Relaxed structures: P63/mmc V2GaC(0001) on Pna21 ZnSiN2(010)

10 cells of V2GaC(0001) on 3 of ZnSiN2(010), with [1-100] along [100]; the film is strained by +3.7% and +3.4% in the plane and −2.9% along its normal. The learned potential PET-MAD placed the film on the substrate, for up to three pairs of terminations. DFT then relaxed up to 6 Å on each side of the interface, with the rest of the substrate held and the rest of the film rigid, and the same atoms of each slab alone.

The interface (20 C, 20 Ga, 72 N, 36 Si, 40 V and 36 Zn atoms), relaxed in r2SCAN+rVV10:
224
Lattice="0 5.2289 0 -15.0559 0 0 0 0 43.2" pbc="T T F"
N -14.305 2.886 6.795
N -9.287 2.886 6.795
N -4.268 2.886 6.795
Zn -10.141 4.562 7.107
Zn -5.123 4.562 7.107
Zn -0.104 4.562 7.107
N -12.053 4.673 7.179
N -7.034 4.673 7.179
N -2.015 4.673 7.179
Si -12.77 3.154 7.279
Si -7.751 3.154 7.279
Si -2.733 3.154 7.279
N -12.053 2.047 8.366
N -7.035 2.047 8.366
N -2.016 2.047 8.366
Si -12.558 0.385 8.537
Si -7.54 0.385 8.537
Si -2.521 0.385 8.537
Zn -10.044 2.131 8.473
Zn -5.026 2.131 8.473
Zn -0.007 2.131 8.473
N -14.292 0.284 8.711
N -9.273 0.284 8.711
N -4.255 0.284 8.711
N -11.782 4.958 9.959
N -6.764 4.958 9.959
N -1.745 4.958 9.959
Zn -12.55 3.071 10.147
Zn -7.531 3.071 10.147
Zn -2.512 3.071 10.147
Si -10.041 4.846 10.121
Si -5.022 4.846 10.121
Si -0.004 4.846 10.121
N -14.583 3.169 10.268
N -9.564 3.169 10.268
N -4.546 3.169 10.268
N -14.578 0.561 11.511
N -9.56 0.561 11.511
N -4.541 0.561 11.511
Zn -12.547 0.439 11.686
Zn -7.528 0.439 11.686
Zn -2.51 0.439 11.686
Si -10.038 2.233 11.668
Si -5.019 2.233 11.668
Si 0 2.233 11.668
N -11.776 2.323 11.834
N -6.757 2.323 11.834
N -1.739 2.323 11.834
N -14.285 2.906 13.069
N -9.267 2.906 13.069
N -4.248 2.906 13.069
Si -12.55 2.994 13.232
Si -7.531 2.994 13.232
Si -2.513 2.994 13.232
Zn -10.037 4.792 13.229
Zn -5.018 4.792 13.229
Zn 0 4.792 13.229
N -12.071 4.665 13.4
N -7.052 4.665 13.4
N -2.033 4.665 13.4
N -12.071 2.051 14.625
N -7.052 2.051 14.625
N -2.033 2.051 14.625
Si -12.55 0.38 14.793
Si -7.531 0.38 14.793
Si -2.513 0.38 14.793
Zn -10.037 2.178 14.796
Zn -5.018 2.178 14.796
Zn 0 2.178 14.796
N -14.285 0.291 14.956
N -9.267 0.291 14.956
N -4.248 0.291 14.956
N -11.776 4.938 16.191
N -6.757 4.938 16.191
N -1.739 4.938 16.191
Zn -12.546 3.051 16.351
Zn -7.528 3.051 16.351
Zn -2.509 3.051 16.351
Si -10.041 4.849 16.355
Si -5.022 4.849 16.355
Si -0.003 4.849 16.355
N -14.58 3.178 16.522
N -9.561 3.178 16.522
N -4.543 3.178 16.522
N -14.58 0.563 17.747
N -9.561 0.563 17.747
N -4.543 0.563 17.747
Zn -12.546 0.436 17.919
Zn -7.528 0.436 17.919
Zn -2.509 0.436 17.919
Si -10.041 2.235 17.915
Si -5.022 2.235 17.915
Si -0.003 2.235 17.915
N -11.776 2.323 18.079
N -6.757 2.323 18.079
N -1.739 2.323 18.079
N -14.267 2.925 19.293
N -9.258 2.901 19.318
N -4.255 2.913 19.309
Zn -0.004 4.795 19.444
Si -12.532 3.003 19.485
Si -7.525 2.991 19.501
Si -2.519 3.006 19.456
Zn -10.011 4.795 19.488
Zn -5.023 4.798 19.488
N -12.041 4.672 19.63
N -2.047 4.676 19.6
N -7.05 4.669 19.669
N -2.023 2.059 20.828
N -12.033 2.063 20.889
N -7.058 2.058 20.931
Si -12.526 0.391 21.012
Si -2.525 0.399 20.983
Zn -15.048 2.217 21
Zn -5.028 2.17 21.02
N -14.262 0.353 21.109
Si -7.522 0.371 21.078
Zn -10.003 2.188 21.06
N -9.259 0.287 21.233
N -4.251 0.303 21.226
N -1.71 4.914 22.303
N -11.783 4.92 22.422
Zn -2.489 3.061 22.528
Si -15.046 4.913 22.481
N -6.718 4.928 22.48
N -14.503 3.275 22.647
Si -10.055 4.876 22.644
Zn -12.491 2.976 22.697
N -4.505 3.159 22.703
Si -4.963 4.842 22.667
Zn -7.47 3.004 22.765
N -9.564 3.2 22.802
N -14.684 0.684 23.85
N -9.552 0.627 23.99
Zn -12.784 0.092 24.1
Zn -2.113 0.337 24.093
N -4.437 0.512 24.091
Si -4.782 2.217 24.134
Si -14.998 2.398 24.067
Zn -7.6 0.139 24.203
Si -10.073 2.261 24.193
N -1.687 2.468 24.207
N -11.853 2.295 24.651
N -6.446 2.42 24.713
V -1.698 3.251 25.95
V -0.12 0.62 26.022
V -13.519 3.25 26.032
V -3.328 0.697 26.122
V -7.638 3.265 26.098
V -9.253 0.638 26.154
V -6.198 0.807 26.159
V -10.75 3.269 26.24
V -4.817 3.269 26.227
V -12.108 0.789 26.283
C -1.686 1.517 27.024
C -0.148 4.135 27.014
C -13.707 1.55 27.12
C -3.198 4.159 27.064
C -7.744 1.546 27.179
C -9.191 4.17 27.195
C -6.255 4.213 27.199
C -10.648 1.594 27.311
C -4.722 1.617 27.268
C -12.194 4.224 27.254
V -0.188 2.436 28.093
V -1.681 5.039 28.127
V -3.128 2.454 28.171
V -13.762 5.027 28.172
V -7.7 5.07 28.243
V -4.681 5.073 28.22
V -12.241 2.471 28.291
V -9.161 2.464 28.267
V -6.25 2.457 28.289
V -10.681 5.055 28.298
Ga -3.147 0.691 30.244
Ga -0.197 0.714 30.229
Ga -1.647 3.314 30.234
Ga -12.255 0.678 30.276
Ga -9.179 0.709 30.301
Ga -6.18 0.687 30.287
Ga -13.788 3.317 30.261
Ga -10.709 3.318 30.305
Ga -7.699 3.341 30.305
Ga -4.653 3.324 30.264
V -12.216 2.443 32.308
V -9.205 2.443 32.308
V -6.193 2.443 32.308
V -3.182 2.443 32.308
V -0.171 2.443 32.308
V -13.721 5.057 32.308
V -10.71 5.057 32.308
V -7.699 5.057 32.308
V -4.688 5.057 32.308
V -1.677 5.057 32.308
C -13.722 1.571 33.361
C -10.711 1.571 33.361
C -7.7 1.571 33.361
C -4.688 1.571 33.361
C -1.677 1.571 33.361
C -12.216 4.185 33.361
C -9.205 4.185 33.361
C -6.194 4.185 33.361
C -3.183 4.185 33.361
C -0.172 4.185 33.361
V -12.214 0.699 34.412
V -9.203 0.699 34.412
V -6.192 0.699 34.412
V -3.181 0.699 34.412
V -0.17 0.699 34.412
V -13.72 3.314 34.412
V -10.709 3.314 34.412
V -7.698 3.314 34.412
V -4.686 3.314 34.412
V -1.675 3.314 34.412
Ga -12.21 2.442 36.44
Ga -9.199 2.442 36.44
Ga -6.188 2.442 36.44
Ga -3.177 2.442 36.44
Ga -0.166 2.442 36.44
Ga -13.716 5.056 36.44
Ga -10.705 5.056 36.44
Ga -7.694 5.056 36.44
Ga -4.683 5.056 36.44
Ga -1.671 5.056 36.44

The strained slab of P63/mmc V2GaC(0001) alone (20 C, 20 Ga and 40 V atoms), relaxed in r2SCAN+rVV10:
80
Lattice="0 5.2289 0 -15.0559 0 0 0 0 24" pbc="T T F"
V -12.097 0.817 6.874
V -9.086 0.817 6.874
V -6.074 0.817 6.874
V -3.063 0.817 6.874
V -0.052 0.817 6.874
V -13.602 3.431 6.874
V -10.591 3.431 6.874
V -7.58 3.431 6.874
V -4.569 3.431 6.874
V -1.558 3.431 6.874
C -13.602 1.69 7.839
C -10.591 1.69 7.839
C -7.58 1.69 7.839
C -4.569 1.69 7.839
C -1.558 1.69 7.839
C -12.097 4.304 7.839
C -9.085 4.304 7.839
C -6.074 4.304 7.839
C -3.063 4.304 7.839
C -0.052 4.304 7.839
V -12.097 2.562 8.919
V -9.085 2.562 8.919
V -6.074 2.562 8.919
V -3.063 2.562 8.919
V -0.052 2.562 8.919
V -13.602 5.177 8.919
V -10.591 5.177 8.919
V -7.58 5.177 8.919
V -4.569 5.177 8.919
V -1.557 5.177 8.919
Ga -12.097 0.819 10.976
Ga -9.085 0.819 10.976
Ga -6.074 0.819 10.976
Ga -3.063 0.819 10.976
Ga -0.052 0.819 10.976
Ga -13.602 3.434 10.976
Ga -10.591 3.434 10.976
Ga -7.58 3.434 10.976
Ga -4.569 3.434 10.976
Ga -1.557 3.434 10.976
V -12.097 2.56 13.01
V -9.085 2.56 13.01
V -6.074 2.56 13.01
V -3.063 2.56 13.01
V -0.052 2.56 13.01
V -13.602 5.175 13.01
V -10.591 5.175 13.01
V -7.58 5.175 13.01
V -4.569 5.175 13.01
V -1.557 5.175 13.01
C -13.603 1.688 14.063
C -10.591 1.688 14.063
C -7.58 1.688 14.063
C -4.569 1.688 14.063
C -1.558 1.688 14.063
C -12.097 4.302 14.063
C -9.086 4.302 14.063
C -6.075 4.302 14.063
C -3.064 4.302 14.063
C -0.052 4.302 14.063
V -12.095 0.816 15.113
V -9.084 0.816 15.113
V -6.073 0.816 15.113
V -3.062 0.816 15.113
V -0.05 0.816 15.113
V -13.601 3.431 15.113
V -10.589 3.431 15.113
V -7.578 3.431 15.113
V -4.567 3.431 15.113
V -1.556 3.431 15.113
Ga -12.091 2.559 17.141
Ga -9.08 2.559 17.141
Ga -6.069 2.559 17.141
Ga -3.058 2.559 17.141
Ga -0.046 2.559 17.141
Ga -13.597 5.174 17.141
Ga -10.586 5.174 17.141
Ga -7.574 5.174 17.141
Ga -4.563 5.174 17.141
Ga -1.552 5.174 17.141

The interface (20 C, 20 Ga, 72 N, 36 Si, 40 V and 36 Zn atoms), relaxed in r2SCAN+rVV10:
224
Lattice="0 5.2289 0 -15.0559 0 0 0 0 43.2" pbc="T T F"
N -12.035 2.119 6.819
N -7.016 2.119 6.819
N -1.998 2.119 6.819
Zn -10.158 2.077 7.111
Zn -5.139 2.077 7.111
Zn -0.121 2.077 7.111
N -14.257 0.33 7.218
N -9.238 0.33 7.218
N -4.219 0.33 7.218
Si -12.631 0.675 7.325
Si -7.613 0.675 7.325
Si -2.594 0.675 7.325
N -11.761 4.924 8.409
N -6.742 4.924 8.409
N -1.723 4.924 8.409
Zn -12.557 3.094 8.501
Zn -7.538 3.094 8.501
Zn -2.519 3.094 8.501
Si -15.038 4.845 8.573
Si -10.019 4.845 8.573
Si -5.001 4.845 8.573
N -14.577 3.181 8.748
N -9.558 3.181 8.748
N -4.539 3.181 8.748
N -14.584 0.561 9.989
N -9.565 0.561 9.989
N -4.547 0.561 9.989
Si -10.045 2.239 10.146
Si -5.027 2.239 10.146
Si -0.008 2.239 10.146
Zn -12.547 0.447 10.19
Zn -7.528 0.447 10.19
Zn -2.51 0.447 10.19
N -11.784 2.33 10.293
N -6.765 2.33 10.293
N -1.747 2.33 10.293
N -14.29 2.91 11.544
N -9.271 2.91 11.544
N -4.253 2.91 11.544
Si -12.551 2.994 11.698
Si -7.533 2.994 11.698
Si -2.514 2.994 11.698
Zn -10.038 4.793 11.706
Zn -5.019 4.793 11.706
Zn 0 4.793 11.706
N -12.071 4.665 11.869
N -7.052 4.665 11.869
N -2.033 4.665 11.869
N -12.071 2.051 13.094
N -7.052 2.051 13.094
N -2.033 2.051 13.094
Si -12.55 0.38 13.262
Si -7.531 0.38 13.262
Si -2.513 0.38 13.262
Zn -10.037 2.178 13.266
Zn -5.018 2.178 13.266
Zn 0 2.178 13.266
N -14.285 0.291 13.426
N -9.267 0.291 13.426
N -4.248 0.291 13.426
N -11.776 4.938 14.66
N -6.757 4.938 14.66
N -1.739 4.938 14.66
Zn -12.546 3.051 14.82
Zn -7.528 3.051 14.82
Zn -2.509 3.051 14.82
Si -10.041 4.849 14.824
Si -5.022 4.849 14.824
Si -0.003 4.849 14.824
N -14.58 3.178 14.991
N -9.561 3.178 14.991
N -4.543 3.178 14.991
N -14.58 0.563 16.217
N -9.561 0.563 16.217
N -4.543 0.563 16.217
Zn -12.546 0.436 16.388
Zn -7.528 0.436 16.388
Zn -2.509 0.436 16.388
Si -10.041 2.235 16.384
Si -5.022 2.235 16.384
Si -0.003 2.235 16.384
N -11.776 2.323 16.548
N -6.757 2.323 16.548
N -1.739 2.323 16.548
N -14.285 2.906 17.782
N -9.267 2.906 17.782
N -4.248 2.906 17.782
Si -12.55 2.994 17.946
Si -7.531 2.994 17.946
Si -2.513 2.994 17.946
Zn -10.037 4.792 17.942
Zn -5.018 4.792 17.942
Zn 0 4.792 17.942
N -12.071 4.665 18.113
N -7.052 4.665 18.113
N -2.033 4.665 18.113
N -12.057 2.041 19.327
N -2.035 2.049 19.338
N -7.049 2.062 19.341
Si -12.552 0.375 19.48
Si -7.522 0.388 19.517
Si -2.524 0.379 19.517
Zn -10.023 2.179 19.539
Zn -5.013 2.194 19.524
Zn -0.004 2.174 19.516
N -14.291 0.283 19.647
N -9.257 0.285 19.665
N -4.263 0.3 19.671
N -11.744 4.88 20.822
N -1.764 4.934 20.923
N -6.768 4.983 20.947
Zn -12.555 3.035 21.031
Si -0.031 4.836 21.038
Zn -7.508 3.082 21.052
Zn -2.537 3.05 21.057
Si -10.02 4.842 21.064
Si -5.027 4.875 21.086
N -14.575 3.184 21.255
N -9.526 3.188 21.317
N -4.558 3.201 21.261
Zn -12.559 0.405 22.425
N -14.583 0.583 22.365
N -9.558 0.569 22.442
N -4.539 0.601 22.463
Si -0.033 2.222 22.633
Zn -7.551 0.493 22.727
N -11.765 2.2 22.686
Si -10.028 2.222 22.692
Si -5.028 2.279 22.679
N -1.753 2.329 22.747
Zn -2.428 0.396 22.791
N -6.778 2.417 22.801
N -14.312 2.693 24.108
Si -12.552 2.795 24.097
N -4.24 2.881 24.096
N -12.302 4.496 24.051
Zn -10.431 5.123 24.119
Si -2.456 2.944 24.218
Si -7.55 3.106 24.197
Zn -14.351 5.032 24.159
Zn -4.849 4.951 24.207
N -9.321 2.702 24.286
N -2.053 4.667 24.573
N -7.515 4.834 24.559
V -7.907 1.595 26.048
V -13.951 1.752 26.015
V -10.8 1.759 26.032
V -12.332 4.394 26.046
V -4.767 1.774 26.051
V -9.267 4.202 26.067
V -0.506 4.196 26.055
V -1.875 1.614 26.18
V -6.431 4.333 26.16
V -3.34 4.279 26.187
C -12.378 0.883 27.042
C -0.338 0.743 27.095
C -9.38 0.752 27.111
C -6.31 0.868 27.079
C -13.879 3.467 27.054
C -10.88 3.455 27.1
C -3.378 0.801 27.164
C -7.868 3.339 27.183
C -4.881 3.433 27.172
C -1.877 3.351 27.236
V -12.389 2.565 28.131
V -13.878 5.167 28.119
V -10.875 5.181 28.127
V -9.397 2.523 28.178
V -6.361 2.52 28.185
V -3.4 2.529 28.246
V -0.301 2.517 28.168
V -1.836 5.13 28.242
V -7.839 5.156 28.172
V -4.878 5.162 28.202
Ga -13.874 1.656 30.215
Ga -10.908 1.665 30.217
Ga -7.879 1.658 30.234
Ga -1.819 1.668 30.242
Ga -12.387 4.294 30.211
Ga -9.388 4.295 30.215
Ga -6.371 4.286 30.239
Ga -0.294 4.271 30.224
Ga -4.88 1.649 30.255
Ga -3.366 4.287 30.254
V -12.387 2.537 32.266
V -9.376 2.537 32.266
V -6.365 2.537 32.266
V -3.354 2.537 32.266
V -0.343 2.537 32.266
V -13.893 5.151 32.266
V -10.882 5.151 32.266
V -7.87 5.151 32.266
V -4.859 5.151 32.266
V -1.848 5.151 32.266
C -12.388 0.795 33.319
C -9.377 0.795 33.319
C -6.365 0.795 33.319
C -3.354 0.795 33.319
C -0.343 0.795 33.319
C -13.893 3.409 33.319
C -10.882 3.409 33.319
C -7.871 3.409 33.319
C -4.86 3.409 33.319
C -1.849 3.409 33.319
V -13.891 1.666 34.369
V -10.88 1.666 34.369
V -7.869 1.666 34.369
V -4.858 1.666 34.369
V -1.847 1.666 34.369
V -12.386 4.281 34.369
V -9.375 4.281 34.369
V -6.364 4.281 34.369
V -3.352 4.281 34.369
V -0.341 4.281 34.369
Ga -12.382 2.538 36.397
Ga -9.371 2.538 36.397
Ga -6.36 2.538 36.397
Ga -3.348 2.538 36.397
Ga -0.337 2.538 36.397
Ga -13.887 5.152 36.397
Ga -10.876 5.152 36.397
Ga -7.865 5.152 36.397
Ga -4.854 5.152 36.397
Ga -1.843 5.152 36.397
